Relaxed crystal structures

MnFe2IrO6 (C2/m), relaxed in r2SCAN+U:
{"group": "C2/m", "cell": {"a": 5.737, "b": 3.163, "c": 11.976, "beta": 92.12}, "sites": [["Mn", "2a", 0, 0, 0], ["Fe", "4i", 0.3497, 0, 0.7508], ["Ir", "2c", 0, 0, 0.5], ["O", "4i", 0.3283, 0, 0.2576], ["O", "4i", 0.3346, 0, 0.5739], ["O", "4i", 0.3589, 0, 0.9173]]}

MnFe2IrO6 (R3), relaxed in r2SCAN+U:
{"group": "R3", "cell": {"a": 5.128, "c": 13.867}, "sites": [["Ir", "3a", 0, 0, 0.157], ["Mn", "3a", 0, 0, 0.3621], ["Fe", "3a", 0, 0, 0.6454], ["Fe", "3a", 0, 0, 0.8525], ["O", "9b", 0.3098, -0.0055, 0.248], ["O", "9b", 0.6916, -0.0177, 0.7506]]}

MnFe2IrO6 (Ibca), relaxed in r2SCAN+U:
{"group": "Ibca", "cell": {"a": 9.485, "b": 9.464, "c": 9.536}, "sites": [["Ir", "8a", 0, 0, 0], ["Mn", "8c", 0.2747, 0, 0.25], ["Fe", "8d", 0.25, 0.2845, 0], ["Fe", "8e", 0, 0.25, 0.2823], ["O", "16f", 0.1366, 0.139, 0.909], ["O", "16f", 0.9012, 0.1366, 0.1344], ["O", "16f", 0.1302, 0.9044, 0.1423]]}

MnFe2IrO6 (Pna21), relaxed in r2SCAN+U:
{"group": "Pna2_1", "cell": {"a": 5.24, "b": 8.879, "c": 9.438}, "sites": [["Fe", "4a", 0.1746, 0.162, 0.5807], ["Mn", "4a", 0.6548, 0.0289, 0.7938], ["Ir", "4a", 0.8342, 0.1564, 0.3004], ["Fe", "4a", 0.166, 0.1533, -0.0097], ["O", "4a", 1.0074, 0.3155, 0.4208], ["O", "4a", 0.5435, 0.4939, 0.4208], ["O", "4a", 0.6502, 0.9911, 0.1919], ["O", "4a", 0.1755, 0.1638, 0.195], ["O", "4a", 0.8458, 0.1653, 0.6596], ["O", "4a", 0.5008, 0.17, 0.9326]]}

MnFe2IrO6 (R32), relaxed in r2SCAN+U:
{"group": "R32", "cell": {"a": 5.116, "c": 27.885}, "sites": [["Ir", "6c", 0, 0, 0.0484], ["Fe", "6c", 0, 0, 0.1953], ["Mn", "6c", 0, 0, 0.2979], ["Fe", "6c", 0, 0, 0.4483], ["O", "9d", 0.6969, 0, 0], ["O", "18f", 0.3111, 0.0031, 0.2482], ["O", "9e", 0.6941, 0, 0.5]]}

Mn2Ir3O8 (P4332), relaxed in r2SCAN+U:
{"group": "P4_332", "cell": {"a": 8.622}, "sites": [["Mn", "8c", 0.001, 0.001, 0.001], ["Ir", "12d", 0.125, 0.3707, 0.8793], ["O", "8c", 0.3903, 0.3903, 0.3903], ["O", "24e", 0.1078, 0.1355, 0.3963]]}

MnFe2IrO6 (R-3), relaxed in r2SCAN+U:
{"group": "R-3", "cell": {"a": 5.138, "c": 27.791}, "sites": [["Mn", "6c", 0, 0, 0.0733], ["Fe", "6c", 0, 0, 0.1772], ["Ir", "6c", 0, 0, 0.3285], ["Fe", "6c", 0, 0, 0.4323], ["O", "18f", 0.6898, 0.0001, 0.1259], ["O", "18f", 0.296, -0.0109, 0.3747]]}

MnFe2IrO6 (P-1), relaxed in r2SCAN+U:
{"group": "P-1", "cell": {"a": 6.078, "b": 5.974, "c": 6.056, "alpha": 91.07, "beta": 90.86, "gamma": 92.6}, "sites": [["Ir", "1a", 0, 0, 0], ["Ir", "1h", 0.5, 0.5, 0.5], ["Mn", "2i", 0.2501, 0.4397, 0.9476], ["Fe", "2i", 0.9426, 0.2496, 0.4348], ["Fe", "2i", 0.4332, 0.9466, 0.251], ["O", "2i", 0.4232, 0.6058, 0.201], ["O", "2i", 0.1855, 0.4261, 0.5807], ["O", "2i", 0.5974, 0.1848, 0.4208], ["O", "2i", 0.317, 0.0876, 0.972], ["O", "2i", 0.9645, 0.3069, 0.1149], ["O", "2i", 0.1081, 0.9735, 0.3184]]}

MnFe2IrO6 (Ibca), relaxed in r2SCAN+U:
{"group": "Ibca", "cell": {"a": 9.061, "b": 9.744, "c": 9.724}, "sites": [["Mn", "8a", 0, 0, 0], ["Ir", "8c", 0.2839, 0, 0.25], ["Fe", "8d", 0.25, 0.2906, 0], ["Fe", "8e", 0, 0.25, 0.2827], ["O", "16f", 0.1619, 0.1471, 0.8916], ["O", "16f", 0.915, 0.13, 0.1322], ["O", "16f", 0.1271, 0.9057, 0.135]]}

MnFe2IrO6 (I212121), relaxed in r2SCAN+U:
{"group": "I2_12_12_1", "cell": {"a": 9.509, "b": 9.488, "c": 9.491}, "sites": [["Ir", "8d", 0, 0.0001, 0.001], ["Mn", "4a", 0.2727, 0, 0.25], ["Fe", "4a", 0.7831, 0, 0.25], ["Mn", "4b", 0.25, 0.2761, 0], ["Fe", "4b", 0.25, 0.782, 0], ["Fe", "4c", 0, 0.25, 0.282], ["Fe", "4c", 0, 0.25, 0.7867], ["O", "8d", 0.1371, 0.1348, 0.9086], ["O", "8d", 0.9084, 0.1362, 0.1374], ["O", "8d", 0.1304, 0.9025, 0.1404], ["O", "8d", 0.8557, 0.8683, 0.0965], ["O", "8d", 0.0988, 0.8623, 0.8653], ["O", "8d", 0.8668, 0.0974, 0.8621]]}

Fe2GaIrO6 (R3), relaxed in r2SCAN+U:
{"group": "R3", "cell": {"a": 5.079, "c": 13.76}, "sites": [["Ga", "3a", 0, 0, 0], ["Fe", "3a", 0, 0, 0.2052], ["Fe", "3a", 0, 0, 0.7107], ["Ir", "3a", 0, 0, 0.509], ["O", "9b", 0.0333, 0.6676, 0.7675], ["O", "9b", 0.0172, 0.3555, 0.2708]]}

Fe2GaIrO6 (Ibca), relaxed in r2SCAN+U:
{"group": "Ibca", "cell": {"a": 9.432, "b": 9.399, "c": 9.465}, "sites": [["Ir", "8a", 0, 0, 0], ["Ga", "8c", 0.2754, 0, 0.25], ["Fe", "8d", 0.25, 0.2772, 0], ["Fe", "8e", 0, 0.25, 0.2759], ["O", "16f", 0.1471, 0.1242, 0.8957], ["O", "16f", 0.8998, 0.145, 0.1265], ["O", "16f", 0.1291, 0.8994, 0.1457]]}

MnFe2IrO6 (Ibca), relaxed in HSE06:
{"group": "Ibca", "cell": {"a": 9.43, "b": 9.432, "c": 9.478}, "sites": [["Ir", "8a", 0, 0, 0], ["Mn", "8c", 0.2746, 0, 0.25], ["Fe", "8d", 0.25, 0.2859, 0], ["Fe", "8e", 0, 0.25, 0.2837], ["O", "16f", 0.1362, 0.1412, 0.9099], ["O", "16f", 0.8998, 0.1348, 0.1366], ["O", "16f", 0.1319, 0.906, 0.1441]]}

MnFe2IrO6 (P1), relaxed in HSE06:
{"group": "P1", "cell": {"a": 5.341, "b": 5.6, "c": 5.492, "alpha": 53.27, "beta": 55.89, "gamma": 56.56}, "sites": [["Ir", "1a", 0.153, 0.153, 0.153], ["Fe", "1a", 0.3355, 0.3656, 0.3675], ["Mn", "1a", 0.6463, 0.6448, 0.6464], ["Fe", "1a", 0.8405, 0.8556, 0.8528], ["O", "1a", 0.5619, 0.9176, 0.2526], ["O", "1a", 0.2504, 0.5559, 0.9318], ["O", "1a", 0.953, 0.2345, 0.5524], ["O", "1a", 0.4386, 0.0657, 0.7481], ["O", "1a", 0.7366, 0.4467, 0.045], ["O", "1a", 0.0407, 0.7432, 0.4414]]}

MnFe2IrO6 (P-1), relaxed in r2SCAN+U:
{"group": "P-1", "cell": {"a": 8.134, "b": 8.184, "c": 8.246, "alpha": 109.23, "beta": 109.17, "gamma": 109.04}, "sites": [["Mn", "2i", 0.0253, 0.2779, 0.7564], ["Mn", "2i", 0.2223, 0.2477, 0.4795], ["Fe", "2i", 0.2474, 0.0287, 0.784], ["Fe", "2i", 0.249, 0.5289, 0.2858], ["Fe", "2i", 0.2842, 0.7446, 0.0293], ["Fe", "2i", 0.4667, 0.2155, 0.2509], ["Ir", "1a", 0, 0, 0], ["Ir", "1e", 0.5, 0.5, 0], ["Ir", "1f", 0.5, 0, 0.5], ["Ir", "1g", 0, 0.5, 0.5], ["O", "2i", 0.004, 0.9553, 0.2285], ["O", "2i", 0.0367, 0.7732, 0.5464], ["O", "2i", 0.0352, 0.5349, 0.7699], ["O", "2i", 0.2305, 0.9527, 0.9905], ["O", "2i", 0.2319, 0.7742, 0.2623], ["O", "2i", 0.2337, 0.2665, 0.2323], ["O", "2i", 0.2692, 0.2668, 0.7354], ["O", "2i", 0.2683, 0.4963, 0.0481], ["O", "2i", 0.2797, 0.5479, 0.548], ["O", "2i", 0.453, 0.9884, 0.7268], ["O", "2i", 0.4648, 0.2395, 0.5145], ["O", "2i", 0.4894, 0.7296, 0.954]]}
